Relaxed structures from a DFT study of the reaction Si-H + H2O → Si-OH + H2 of one molecule with one Si-H bond in silicon-rich hydrogenated amorphous silicon nitride (SiN:H) with 13% H (modelled as Si52N56H16)

They can include metastable forms, forms that only their symmetry keeps from distorting, and reference structures, such as a clean host or a free molecule. Many lattices were held, and may come from another functional. Learned potentials proposed many of the starting structures, and made any amorphous part.

A cell of the film after the reaction, with the volatile product taken out (16 H, 56 N, 1 O and 52 Si atoms), relaxed in r2SCAN+rVV10:
125
Lattice="11.4863 -0.1544 0.0192 -0.1547 11.3908 0.1011 0.0189 0.1016 11.1727" pbc="T T T"
N 4.709 5.568 0.211
Si 7.329 6.878 0.164
Si 4.976 3.817 0.432
Si 2.049 3.206 0.537
H 7.619 5.531 0.681
N 8.881 10.43 0.756
N 1.461 1.611 0.927
Si 0.785 10.016 0.885
H 4.178 10.337 0.934
N 11.361 6.502 1.033
Si 4.675 7.125 1.063
Si 9.356 8.864 1.24
N 6.31 7.577 1.402
N 7.831 1.462 1.468
Si 10.358 5.189 1.693
N 11.016 8.984 1.667
Si 7.924 11.198 1.976
N 4.703 3.416 2.09
N 1.97 3.92 2.066
N 6.48 10.275 2.238
Si 4.813 10.769 2.202
Si 0.294 7.733 2.303
N 1.708 10.627 2.267
H 7.449 3.792 2.396
Si 1.738 0.917 2.575
H 8.168 5.339 2.591
Si 4.774 1.718 2.718
N 1.939 7.976 2.731
N 8.585 8.4 2.7
Si 6.876 8.635 2.673
Si 3.442 4.439 2.838
N 9.1 5.68 2.816
Si 7.705 2.424 2.876
Si 0.452 4.14 2.873
Si 3.334 6.86 2.862
H 8.691 11.178 3.232
N 3.194 1.399 3.517
Si 2.246 9.557 3.493
N 3.992 9.841 3.525
N 6.253 1.842 3.641
Si 9.267 7.145 3.71
N 10.989 7.174 3.765
N 0.471 1.004 3.864
N 9.113 2.304 3.864
Si 10.871 2.269 4.028
N 1.075 4.916 4.32
N 6.354 8.42 4.296
N 3.972 7.238 4.42
H 8.873 2.828 4.715
H 6.567 5.866 4.711
Si 4.734 8.789 4.661
Si 2.582 4.05 4.907
Si 0.345 6.366 4.88
N 1.345 9.856 5.042
Si 3.113 1.806 5.247
Si 0.827 0.037 5.309
Si 6.301 2.034 5.315
N 8.629 7.323 5.322
Si 6.927 7.146 5.358
O 6.93 3.528 5.534
N 10.922 2.782 5.712
N 1.568 7.231 5.668
Si 3.219 6.676 5.848
H 7.225 1.023 5.867
N 4.73 1.699 5.912
N 10.628 5.823 6.064
N 3.116 4.998 6.209
N 2.083 0.827 6.274
H 7.058 3.946 6.412
Si 1.077 8.682 6.368
N 4.578 9.147 6.358
N 10.758 11.297 6.531
Si 11.183 4.293 6.638
Si 9.761 7.217 6.641
H 5.013 10.017 6.668
N 10.849 8.555 6.83
Si 10.726 1.566 6.901
N 6.337 7.121 7.026
Si 4.669 7.659 7.28
Si 1.842 5.091 7.401
Si 4.927 1.392 7.607
H 7.523 11.319 7.737
H 10.324 4.148 7.818
Si 10.717 10.018 7.814
Si 1.971 1.271 7.993
N 9.441 1.866 8.028
H 8.474 4.366 8.033
N 1.86 8.683 7.979
H 4.904 11.339 8.002
N 0.472 2.109 8.058
N 7.516 4.71 8.138
N 6.404 2.156 8.156
N 8.949 7.188 8.2
N 3.509 2.047 8.285
Si 7.38 6.466 8.271
Si 7.865 1.197 8.351
Si 2.264 7.057 8.571
N 2.091 4.205 8.847
N 4.905 4.517 8.887
N 4.017 7.219 8.875
Si 6.391 3.685 8.981
Si 1.199 9.881 9.084
Si 10.725 2.21 9.241
Si 3.548 3.475 9.207
N 9.528 9.907 9.165
N 1.839 0.142 9.362
Si 9.589 8.123 9.581
Si 4.979 6.078 9.724
N 6.589 6.749 9.768
N 1.197 6.417 9.862
N 8.044 0.936 10.041
N 10.934 3.727 10.009
Si 1.028 4.66 10.113
H 8.914 5.219 10.207
N 10.748 0.912 10.36
Si 9.232 11.205 10.398
Si 0.182 7.557 10.613
N 6.457 3.318 10.736
N 1.12 9.067 10.661
Si 0.873 0.628 10.834
N 3.599 3.184 10.894
Si 9.529 4.121 10.991
Si 7.855 2.318 11.116
N 8.753 7.946 11.098
H 4.105 8.129 11.218

A cell of the film after the gas was taken out (16 H, 56 N and 52 Si atoms), relaxed in r2SCAN+rVV10:
124
Lattice="11.4863 -0.1544 0.0192 -0.1547 11.3908 0.1011 0.0189 0.1016 11.1727" pbc="T T T"
N 4.761 5.604 0.22
Si 7.385 6.92 0.166
Si 5.034 3.853 0.426
Si 2.107 3.238 0.541
H 7.675 5.573 0.684
N 8.94 10.472 0.76
N 1.521 1.642 0.932
Si 0.844 10.05 0.887
H 4.239 10.344 0.927
N -0.063 6.691 1.014
Si 4.732 7.159 1.074
Si 9.414 8.904 1.245
N 6.367 7.617 1.405
N 7.895 1.514 1.481
Si 10.422 5.224 1.699
N 11.076 9.019 1.673
Si 7.979 11.241 1.975
N 4.761 3.448 2.088
N 2.026 3.939 2.078
Si 4.862 10.789 2.195
Si 0.353 7.765 2.306
N 6.537 10.312 2.252
N 1.769 10.659 2.269
H 7.474 3.833 2.456
H 8.221 5.419 2.542
Si 1.79 0.948 2.58
Si 4.81 1.757 2.697
N 1.997 8.007 2.735
N 8.646 8.437 2.706
Si 6.936 8.666 2.681
Si 3.496 4.467 2.845
N 9.154 5.716 2.813
Si 7.744 2.46 2.904
Si 0.51 4.176 2.886
Si 3.389 6.888 2.87
H 8.739 11.21 3.236
N 3.253 1.42 3.524
Si 2.302 9.587 3.497
N 4.052 9.863 3.528
N 6.285 1.879 3.651
Si 9.329 7.179 3.714
N 11.052 7.193 3.768
N 0.52 1.039 3.864
N 9.147 2.311 3.895
Si 10.919 2.305 4.035
N 1.146 4.928 4.34
N 6.407 8.412 4.295
N 4.028 7.256 4.428
Si 4.791 8.806 4.667
H 8.9 2.683 4.816
H 6.648 5.843 4.777
Si 2.675 4.054 4.925
Si 0.411 6.387 4.887
N 1.398 9.888 5.04
Si 6.329 1.145 5.168
Si 0.873 0.068 5.309
Si 3.213 1.781 5.271
N 8.691 7.354 5.325
H 6.406 11.068 5.255
Si 6.991 7.163 5.379
N 10.974 2.813 5.718
N 1.628 7.261 5.672
N 4.822 1.507 5.926
H 7.463 1.732 5.912
Si 3.278 6.699 5.86
N 10.689 5.855 6.071
N 3.18 5.021 6.224
N 2.121 0.853 6.277
N 10.959 -0.06 6.431
Si 1.136 8.715 6.369
N 4.616 9.168 6.361
Si 11.242 4.325 6.649
Si 9.823 7.253 6.648
H 5.023 10.046 6.677
N 10.91 8.592 6.831
Si 10.787 1.6 6.911
N 6.402 7.17 7.041
Si 4.728 7.687 7.289
Si 1.9 5.121 7.41
H 7.719 0.022 7.588
Si 5.012 1.417 7.647
H 10.38 4.182 7.824
H 8.441 4.359 7.824
Si 10.775 10.055 7.817
Si 2.032 1.309 7.989
N 9.506 1.91 8.038
N 1.916 8.719 7.98
N 0.534 2.146 8.063
N 3.571 2.109 8.242
N 6.463 2.216 8.183
N 7.593 4.771 8.207
N 9.009 7.241 8.203
H 5.004 11.386 8.153
Si 7.448 6.501 8.286
Si 7.921 1.266 8.356
Si 2.322 7.094 8.574
N 2.146 4.239 8.858
N 4.958 4.564 8.904
N 4.072 7.263 8.886
Si 6.454 3.745 8.978
Si 1.261 9.921 9.085
Si 10.788 2.252 9.247
Si 3.608 3.515 9.206
N 9.585 9.95 9.168
N 1.908 0.184 9.364
Si 9.647 8.166 9.585
Si 5.033 6.121 9.734
N 6.642 6.795 9.776
N 1.254 6.455 9.863
N 8.103 0.979 10.044
N 10.996 3.766 10.016
Si 1.087 4.7 10.123
H 8.998 5.286 10.231
N 10.81 0.951 10.363
Si 9.291 11.248 10.4
Si 0.239 7.596 10.614
N 6.515 3.367 10.747
N 1.18 9.105 10.662
Si 0.934 0.663 10.836
N 3.656 3.209 10.894
Si 9.591 4.165 10.995
Si 7.91 2.367 11.121
N 8.81 7.989 11.103
H 4.154 8.164 11.234

A cell of the film with the gas or its products, at a minimum along the reaction's path (18 H, 56 N, 1 O and 52 Si atoms), relaxed in r2SCAN+rVV10:
127
Lattice="10.9977 -0.0205 -0.093 -0.0211 11.4647 -0.0557 -0.0921 -0.0551 11.6884" pbc="T T T"
N 7.209 10.758 -0.067
H 5.014 0.734 0.129
Si 2.033 4.678 0.058
N 1.16 1.119 0.225
N 2.988 8.424 0.219
Si 5.196 3.76 0.252
Si 8.843 11.127 0.332
N 8.831 1.345 0.911
Si 7.445 5.665 0.886
Si 8.809 8.194 0.929
Si 4.562 8.547 0.919
Si 5.887 11.348 0.876
H 4.547 2.664 0.988
Si 7.798 2.763 1.011
N 8.669 4.291 1.054
Si 1.543 8.291 1.185
N 0.948 9.935 1.164
N 5.778 5.128 1.251
N 9.284 9.804 1.546
N 3.057 4.736 1.579
N 4.911 10.107 1.615
Si 1.09 1.533 1.896
N 0.761 3.284 2.048
N 8.011 6.97 1.965
Si 10.161 4.104 2.117
Si 4.446 5.738 2.154
N 4.309 7.475 2.286
Si 10.77 10.24 2.307
N 10.872 0.494 2.509
N 6.889 2.576 2.52
Si 9.42 1.311 2.559
N 10.279 5.662 2.833
N 1.59 7.726 2.809
Si 6.651 0.884 2.886
Si 2.2 3.897 2.874
Si 4.273 10.886 3.053
N 9.5 2.919 3.164
N 8.257 0.447 3.42
Si 8.689 6.228 3.393
Si 2.71 1.095 3.524
Si 3.161 8.065 3.526
Si 0.695 6.436 3.651
H -0.019 9.595 3.692
Si 7.92 3.27 3.763
N 4.603 5.399 3.826
N 7.552 4.94 3.868
N 1.8 5.162 3.907
N 3.054 2.768 3.974
N 3.521 9.645 3.972
N 5.511 0.309 4.077
H 6.715 8.245 4.458
Si 6.025 5.093 4.736
Si 3.179 5.641 4.774
N 8.981 7.13 4.861
N 2.256 0.297 5.057
Si 8.452 0.753 5.082
N 2.973 7.278 5.06
N 7.919 2.407 5.265
N 5.51 3.584 5.44
H 9.853 0.608 5.488
Si 3.057 10.305 5.511
Si 3.79 3.176 5.552
Si 10.551 6.543 5.552
Si 7.432 7.559 5.562
H 9.463 9.595 5.691
N 7.41 11.029 5.711
Si 5.81 0.086 5.806
H 10.223 5.136 5.942
H 10.928 10.573 5.898
N 6.463 6.202 6.019
H 0.614 2.094 6.108
N 3.253 4.716 6.147
Si 1.778 1.248 6.447
Si 6.693 2.814 6.377
N 4.521 10.571 6.383
Si 2.228 7.638 6.57
N 2.06 9.33 6.557
Si 8.41 10.028 6.603
N 3.193 2.162 6.826
N 6.032 1.395 6.941
N 0.589 7.12 6.952
N 7.616 8.543 6.95
Si 0.642 10.182 7.184
N 7.175 3.983 7.636
H 8.182 4.185 7.609
Si 3.917 5.286 7.614
Si 6.245 5.531 7.625
N 3.269 6.902 7.749
N 1.423 0.168 7.774
N 8.892 11 7.956
H 8.306 0.332 8.193
Si 4.585 10.492 8.151
N 10.683 9.253 8.277
Si 3.645 2.405 8.524
Si 0.027 7.583 8.548
Si 6.898 8.319 8.464
N 5.235 8.892 8.622
Si 5.568 1.078 8.667
H 7.325 2.706 8.7
H 9.798 6.76 8.693
N 3.496 4.106 8.813
N 6.816 6.638 8.896
Si 3.993 7.742 9.068
Si 2.49 11.392 9.065
O 7.245 1.795 9.157
Si 9.413 10.02 9.25
N 7.96 9.038 9.624
N 2.629 1.594 9.681
H 0.194 2.62 9.964
N 1.02 7.477 9.972
H 5.509 0.795 10.145
H 7.045 2.006 10.129
N 4.494 6.344 10.085
N 1.763 10.322 10.22
Si 2.318 8.657 10.294
Si 3.738 4.818 10.367
Si 6.134 6.585 10.589
Si 1.441 2.333 10.745
H 9.228 7.028 10.688
N 9.947 10.759 10.746
H 7.099 3.678 10.772
Si 7.219 9.045 11.204
N 6.63 2.991 11.374
N 5.762 8.15 11.435
Si 0.653 10.879 11.416
Si 0.44 6.739 11.486
N 9.752 7.131 11.561

A cell of the film with the gas or its products, at a minimum along the reaction's path (18 H, 56 N, 1 O and 52 Si atoms), relaxed in r2SCAN+rVV10:
127
Lattice="10.9977 -0.0205 -0.093 -0.0211 11.4647 -0.0557 -0.0921 -0.0551 11.6884" pbc="T T T"
N 7.248 10.804 -0.09
H 5.135 0.864 0.046
Si 2.054 4.757 0.057
N 1.213 1.173 0.21
N 3.022 8.475 0.206
Si 5.181 3.784 0.289
Si 8.878 11.19 0.309
Si 5.941 11.437 0.838
N 8.859 1.404 0.895
Si 7.469 5.694 0.851
Si 8.842 8.239 0.914
Si 4.601 8.616 0.899
Si 7.796 2.812 0.983
N 8.682 4.335 1.049
H 4.417 2.767 1.063
N 0.986 9.989 1.144
N 5.799 5.166 1.244
Si 1.578 8.343 1.171
N 9.318 9.856 1.521
N 3.061 4.843 1.583
N 4.93 10.208 1.563
Si 1.125 1.595 1.883
N 8.035 7.012 1.938
N 0.796 3.345 2.031
Si 10.181 4.159 2.097
Si 4.478 5.809 2.143
N 4.36 7.553 2.276
Si 10.801 10.297 2.282
N 10.906 0.552 2.482
Si 9.453 1.374 2.538
N 6.935 2.639 2.543
N 10.311 5.72 2.811
N 1.634 7.779 2.794
Si 6.699 0.951 2.862
Si 2.226 3.967 2.87
Si 4.295 10.952 3.017
N 9.548 2.975 3.162
N 8.3 0.502 3.407
Si 8.718 6.285 3.369
Si 2.743 1.164 3.516
Si 3.2 8.126 3.514
Si 0.724 6.494 3.635
H 0.017 9.653 3.667
Si 7.969 3.33 3.766
N 4.632 5.469 3.817
N 7.591 4.999 3.864
N 1.821 5.219 3.919
N 5.554 0.338 4.028
N 3.087 2.833 3.975
N 3.556 9.712 3.955
H 6.74 8.306 4.451
Si 6.061 5.163 4.722
Si 3.209 5.702 4.772
N 9.011 7.197 4.835
N 2.307 0.366 5.059
Si 8.505 0.814 5.068
N 3.011 7.344 5.053
N 7.978 2.466 5.273
N 5.553 3.657 5.429
H 9.906 0.66 5.469
Si 10.579 6.611 5.532
Si 7.465 7.614 5.546
Si 3.102 10.367 5.499
Si 3.838 3.239 5.55
Si 5.86 0.101 5.726
H 9.514 9.643 5.683
N 7.464 11.084 5.696
H 10.252 5.207 5.931
N 6.494 6.264 6.012
H -0.016 10.636 5.956
H 0.678 2.186 6.087
N 3.285 4.772 6.144
Si 1.821 1.319 6.441
Si 6.744 2.893 6.364
N 4.58 10.625 6.371
Si 2.265 7.703 6.561
N 2.117 9.402 6.565
Si 8.46 10.078 6.591
N 6.014 1.451 6.806
N 3.25 2.214 6.845
N 0.623 7.194 6.929
N 7.658 8.597 6.935
Si 0.677 10.243 7.166
Si 3.954 5.349 7.609
Si 6.281 5.574 7.617
N 7.142 4.012 7.651
N 3.295 6.959 7.744
N 1.432 0.244 7.762
H 8.133 4.102 7.89
N 8.93 11.058 7.941
Si 4.615 10.522 8.139
H 8.29 0.34 8.216
N 10.722 9.315 8.26
Si 6.947 8.359 8.449
Si 5.641 1.169 8.452
Si 3.689 2.494 8.538
Si 0.061 7.644 8.53
N 5.276 8.932 8.59
H 9.834 6.821 8.672
N 3.521 4.175 8.819
N 6.859 6.684 8.885
H 7.37 2.369 9.05
Si 2.527 -0.015 9.088
Si 4.035 7.78 9.062
Si 9.451 10.077 9.236
O 7.064 1.468 9.287
N 7.999 9.092 9.608
N 2.711 1.633 9.683
H 0.276 2.655 9.919
N 1.055 7.533 9.955
N 4.541 6.388 10.078
N 1.798 10.376 10.193
Si 2.352 8.706 10.282
Si 3.766 4.875 10.383
H 4.731 10.135 10.517
Si 6.186 6.621 10.584
H 6.547 2.305 10.694
Si 1.501 2.389 10.739
H 9.249 7.045 10.684
N 9.988 10.82 10.728
H 4.354 10.741 10.752
Si 7.261 9.091 11.191
N 5.799 8.201 11.418
Si 0.692 10.935 11.397
N 6.553 2.98 11.458
Si 0.47 6.794 11.47
N 9.786 7.183 11.544

A cell of the film after the reaction, with the volatile product taken out (16 H, 56 N, 1 O and 52 Si atoms), relaxed in r2SCAN+rVV10:
125
Lattice="10.9977 -0.0205 -0.093 -0.0211 11.4647 -0.0557 -0.0921 -0.0551 11.6884" pbc="T T T"
N 7.249 10.802 -0.088
Si 2.052 4.761 0.062
N 1.215 1.178 0.22
N 3.02 8.467 0.212
Si 5.17 3.777 0.292
Si 8.877 11.189 0.306
Si 5.889 11.428 0.772
N 8.856 1.409 0.876
Si 7.464 5.696 0.854
Si 8.838 8.237 0.914
Si 4.598 8.609 0.899
Si 7.79 2.813 0.968
N 8.676 4.337 1.039
H 4.409 2.752 1.061
N 5.794 5.162 1.243
Si 1.576 8.344 1.178
N 0.989 9.992 1.155
N 9.318 9.853 1.519
N 3.06 4.839 1.588
N 4.915 10.202 1.555
Si 1.118 1.596 1.894
N 8.033 7.011 1.941
N 0.792 3.346 2.038
Si 10.176 4.159 2.093
Si 4.476 5.807 2.146
N 4.359 7.551 2.28
Si 10.796 10.297 2.285
N 10.89 0.552 2.481
Si 9.436 1.373 2.519
N 6.919 2.652 2.525
Si 6.659 0.968 2.826
N 10.309 5.718 2.813
N 1.633 7.78 2.801
Si 2.224 3.967 2.876
Si 4.285 10.949 3.011
N 9.534 2.972 3.147
N 8.261 0.502 3.365
Si 8.717 6.285 3.372
Si 2.736 1.163 3.527
Si 3.201 8.126 3.52
Si 0.722 6.492 3.64
H 0.01 9.656 3.673
Si 7.957 3.329 3.752
N 4.63 5.468 3.821
N 7.588 5 3.864
N 1.821 5.218 3.925
N 5.546 0.337 4.016
N 3.086 2.833 3.982
N 3.565 9.711 3.967
H 6.74 8.308 4.452
Si 6.06 5.165 4.725
Si 3.209 5.703 4.777
N 9.011 7.197 4.838
Si 8.488 0.801 5.028
N 2.315 0.367 5.073
N 3.011 7.344 5.058
N 7.971 2.455 5.252
H 9.897 0.642 5.403
N 5.555 3.659 5.432
Si 10.58 6.612 5.538
Si 7.465 7.617 5.548
Si 3.111 10.368 5.513
Si 3.84 3.243 5.556
Si 5.861 0.1 5.721
H 9.527 9.646 5.693
N 7.463 11.071 5.677
H 10.251 5.21 5.941
N 6.492 6.268 6.013
H -0.011 10.672 5.991
H 0.68 2.172 6.119
N 3.289 4.776 6.151
Si 6.752 2.891 6.355
N 4.583 10.634 6.394
Si 1.835 1.316 6.462
Si 2.27 7.705 6.569
N 2.119 9.403 6.571
Si 8.463 10.082 6.589
N 6.026 1.449 6.802
N 3.26 2.219 6.854
N 0.627 7.194 6.936
N 7.657 8.603 6.937
Si 0.692 10.253 7.187
N 7.157 4.015 7.638
Si 3.961 5.355 7.615
Si 6.288 5.574 7.617
N 3.31 6.969 7.749
N 1.469 0.24 7.789
H 8.148 4.106 7.873
N 8.93 11.059 7.941
H 8.294 0.344 8.216
Si 4.641 10.529 8.172
N 10.733 9.321 8.27
Si 5.658 1.18 8.451
Si 3.7 2.502 8.546
Si 0.065 7.648 8.535
Si 6.957 8.361 8.456
N 5.289 8.945 8.624
H 9.834 6.83 8.675
N 3.524 4.182 8.823
N 6.861 6.685 8.888
H 7.391 2.382 9.043
Si 2.559 -0.01 9.125
Si 4.042 7.79 9.074
Si 9.456 10.081 9.238
O 7.086 1.481 9.277
N 8.009 9.091 9.612
N 2.729 1.646 9.701
H 0.286 2.654 9.922
N 1.056 7.536 9.961
N 4.543 6.391 10.083
N 1.819 10.381 10.217
Si 2.357 8.706 10.29
Si 3.764 4.88 10.388
Si 6.186 6.625 10.588
H 6.538 2.307 10.676
Si 1.508 2.394 10.749
H 9.249 7.045 10.684
N 9.995 10.821 10.731
Si 7.258 9.092 11.192
N 5.794 8.208 11.418
Si 0.698 10.939 11.409
H 4.962 0.634 11.539
N 6.535 2.964 11.455
Si 0.468 6.797 11.475
N 9.784 7.181 11.546

A cell of the film after the reaction, with the volatile product taken out (16 H, 56 N, 1 O and 52 Si atoms), relaxed in r2SCAN+rVV10:
125
Lattice="10.9977 -0.0205 -0.093 -0.0211 11.4647 -0.0557 -0.0921 -0.0551 11.6884" pbc="T T T"
Si 2.067 4.757 0.054
N 1.224 1.178 0.211
N 3.028 8.481 0.207
Si 5.2 3.787 0.264
Si 8.899 11.195 0.299
Si 7.474 5.698 0.839
Si 5.893 11.44 0.777
N 8.878 1.415 0.861
Si 7.813 2.822 0.944
Si 8.838 8.249 0.898
Si 4.607 8.611 0.892
H 4.453 2.764 1.044
N 8.7 4.345 1.022
N 0.983 9.991 1.143
N 5.805 5.171 1.232
Si 1.582 8.347 1.17
N 9.311 9.869 1.506
N 3.072 4.837 1.579
N 4.945 10.199 1.557
Si 1.13 1.598 1.884
N 8.042 7.019 1.925
N 0.803 3.347 2.031
Si 10.19 4.165 2.085
Si 4.489 5.803 2.14
N 4.368 7.549 2.271
Si 10.797 10.303 2.276
N 10.901 0.556 2.474
Si 9.449 1.383 2.51
N 6.932 2.659 2.493
Si 6.669 0.98 2.822
N 10.319 5.725 2.801
N 1.641 7.785 2.793
Si 2.236 3.968 2.869
Si 4.304 10.955 3.01
N 9.542 2.979 3.139
N 8.272 0.512 3.351
Si 8.723 6.289 3.358
Si 2.75 1.169 3.517
Si 3.211 8.126 3.51
Si 0.731 6.496 3.631
Si 7.962 3.331 3.742
H -0.002 9.651 3.659
N 7.594 5.001 3.849
N 4.642 5.458 3.815
N 1.83 5.222 3.913
N 3.572 9.713 3.95
N 5.558 0.356 4.02
N 3.1 2.836 3.975
H 6.744 8.299 4.439
Si 6.071 5.154 4.723
Si 3.219 5.701 4.768
N 9.017 7.196 4.824
Si 8.496 0.805 5.016
N 3.023 7.344 5.048
N 2.321 0.371 5.059
N 7.963 2.452 5.24
H 9.907 0.649 5.387
N 5.574 3.647 5.44
Si 10.584 6.608 5.526
Si 7.47 7.61 5.536
Si 3.114 10.37 5.493
Si 3.858 3.243 5.552
N 7.481 11.055 5.647
Si 5.882 0.099 5.729
H 9.544 9.623 5.672
H 10.26 5.205 5.919
N 6.502 6.261 6.004
H -0.009 10.678 5.97
H 0.711 2.195 6.109
N 3.294 4.773 6.142
Si 6.769 2.885 6.388
N 4.585 10.635 6.372
Si 1.854 1.323 6.452
N 2.118 9.405 6.546
Si 2.271 7.707 6.554
Si 8.482 10.072 6.564
N 3.293 2.208 6.847
N 6.096 1.42 6.85
N 0.63 7.193 6.923
N 7.666 8.6 6.921
Si 0.694 10.257 7.165
Si 3.966 5.362 7.604
Si 6.288 5.58 7.612
N 7.106 4.02 7.656
N 3.299 6.971 7.742
N 1.468 0.245 7.771
N 8.958 11.061 7.906
Si 4.616 10.522 8.148
H 8.338 0.366 8.156
H 7.921 3.907 8.255
N 10.744 9.32 8.255
Si 6.955 8.366 8.436
Si 5.657 1.138 8.478
Si 3.726 2.498 8.544
Si 0.074 7.647 8.524
N 5.286 8.943 8.604
H 9.841 6.835 8.668
N 3.539 4.181 8.812
N 6.866 6.694 8.882
Si 2.555 -0.015 9.107
Si 4.041 7.791 9.062
Si 9.47 10.086 9.213
O 7.029 1.226 9.415
N 8.008 9.114 9.587
N 2.737 1.64 9.686
H 0.296 2.652 9.913
N 1.064 7.538 9.953
H 7.063 0.542 10.127
N 4.546 6.4 10.079
N 1.819 10.382 10.206
Si 2.363 8.71 10.281
Si 3.776 4.883 10.374
H 6.725 2.611 10.487
Si 6.191 6.636 10.575
Si 1.52 2.392 10.736
H 9.259 7.067 10.664
N 10 10.826 10.713
Si 7.262 9.11 11.166
N 6.565 2.98 11.424
N 5.801 8.226 11.403
Si 0.704 10.942 11.398
H 4.962 0.639 11.543
Si 0.474 6.801 11.466
N 9.789 7.202 11.53
N 7.163 10.795 11.539

A cell of the film with the gas or its products, at a minimum along the reaction's path (18 H, 56 N, 1 O and 52 Si atoms), relaxed in r2SCAN+rVV10:
127
Lattice="11.4863 -0.1544 0.0192 -0.1547 11.3908 0.1011 0.0189 0.1016 11.1727" pbc="T T T"
N 4.769 5.586 0.22
Si 7.392 6.897 0.171
Si 5.036 3.829 0.425
Si 2.105 3.234 0.542
H 7.682 5.551 0.691
N 8.935 10.456 0.76
N 1.525 1.634 0.936
Si 0.847 10.04 0.9
N -0.061 6.682 1.024
H 4.188 10.247 1.039
Si 4.738 7.139 1.073
Si 9.415 8.89 1.248
N 6.372 7.596 1.411
N 7.888 1.485 1.462
Si 10.418 5.213 1.699
N 11.076 9.01 1.676
Si 7.974 11.222 1.978
N 4.757 3.429 2.086
N 2.025 3.944 2.073
N 6.532 10.291 2.246
Si 4.86 10.775 2.243
Si 0.356 7.759 2.313
N 1.771 10.65 2.282
H 7.515 3.82 2.403
Si 1.797 0.942 2.584
H 8.226 5.397 2.572
Si 4.827 1.734 2.718
N 2.002 8.002 2.743
N 8.646 8.428 2.709
Si 6.936 8.651 2.685
Si 3.5 4.457 2.839
N 9.16 5.71 2.825
Si 7.762 2.444 2.866
Si 0.509 4.172 2.881
Si 3.394 6.88 2.872
H 8.738 11.209 3.236
N 3.25 1.426 3.522
Si 2.307 9.581 3.513
N 6.312 1.874 3.637
N 4.049 9.866 3.577
Si 9.332 7.176 3.72
N 11.053 7.203 3.776
N 0.526 1.029 3.87
N 9.163 2.333 3.872
Si 10.933 2.297 4.035
N 1.134 4.946 4.326
N 6.413 8.419 4.306
N 4.036 7.243 4.431
H 8.944 2.838 4.738
Si 4.794 8.794 4.684
H 6.653 5.854 4.759
Si 2.635 4.074 4.911
Si 0.409 6.395 4.891
N 1.402 9.88 5.053
Si 3.175 1.836 5.25
Si 0.888 0.061 5.316
Si 6.358 2.09 5.318
N 8.696 7.353 5.332
Si 6.997 7.161 5.383
H 6.878 3.451 5.629
N 10.979 2.809 5.718
N 1.633 7.258 5.68
H 7.32 1.098 5.854
N 4.785 1.755 5.909
Si 3.283 6.692 5.863
N 10.691 5.853 6.076
N 3.174 5.014 6.217
N 2.147 0.852 6.276
N 10.974 -0.07 6.435
Si 1.143 8.709 6.38
N 4.635 9.153 6.376
Si 11.243 4.321 6.649
Si 9.827 7.249 6.655
H 5.043 10.037 6.684
N 10.917 8.585 6.845
Si 10.792 1.59 6.907
N 6.41 7.149 7.045
Si 4.739 7.669 7.295
Si 1.903 5.112 7.41
Si 5.002 1.423 7.608
H 7.589 11.352 7.729
H 10.383 4.17 7.825
H 8.427 4.336 7.788
Si 10.781 10.05 7.825
H 4.986 11.359 7.875
Si 2.042 1.299 7.992
N 9.509 1.891 8.029
N 1.923 8.71 7.992
N 0.539 2.122 8.066
N 6.485 2.201 8.12
N 7.604 4.754 8.217
N 9.015 7.229 8.209
Si 7.928 1.232 8.345
N 3.574 2.077 8.277
Si 7.457 6.481 8.291
Si 2.328 7.08 8.581
N 2.146 4.224 8.853
N 4.96 4.542 8.894
N 4.079 7.245 8.89
Si 6.458 3.719 8.964
Si 1.266 9.908 9.097
Si 10.787 2.236 9.245
Si 3.608 3.5 9.209
N 9.592 9.935 9.175
N 1.938 0.168 9.384
Si 9.654 8.152 9.591
Si 5.041 6.097 9.733
N 6.648 6.777 9.779
N 1.258 6.441 9.869
N 8.111 0.963 10.034
N 10.993 3.75 10.013
Si 1.085 4.684 10.119
H 4.118 0.322 10.232
H 9 5.273 10.229
O 5.078 0.488 10.28
N 10.815 0.933 10.362
H 5.333 11.004 10.434
Si 9.293 11.234 10.402
Si 0.245 7.583 10.623
N 6.513 3.351 10.728
N 1.189 9.094 10.675
Si 0.932 0.654 10.849
N 3.648 3.211 10.896
Si 9.586 4.149 10.993
Si 7.899 2.345 11.107
N 8.813 7.973 11.107
H 4.169 8.148 11.229
